Relaxed structures from a DFT study of gaseous AlH2Cl; name: chlorodihydridoaluminium

They can include metastable forms and fragments. An ion may have rearranged or come apart. Learned potentials proposed many of the starting structures.

The cation of AlH2Cl (1 Al, 1 Cl and 2 H atoms, charge +1, doublet), relaxed in ωB97X-D3(BJ):
4
pbc="F F F"
Al 0.25 0.036 0.34
H -0.546 0.219 -1.561
H 1.53 0.903 0.241
Cl -1.235 -1.159 0.979

The anion of AlH2Cl (1 Al, 1 Cl and 2 H atoms, charge -1, doublet), relaxed in ωB97X-D3(BJ):
4
pbc="F F F"
Al 0.433 -0.211 -0.13
H -0.302 -0.158 -1.582
H 0.965 1.25 0.349
Cl -1.096 -0.881 1.363
